Relaxed crystal structures

CeSb (Fm-3m), relaxed in r2SCAN:
{"group": "Fm-3m", "cell": {"a": 6.489}, "sites": [["Ce", "4a", 0, 0, 0], ["Sb", "4b", 0.5, 0.5, 0.5]]}
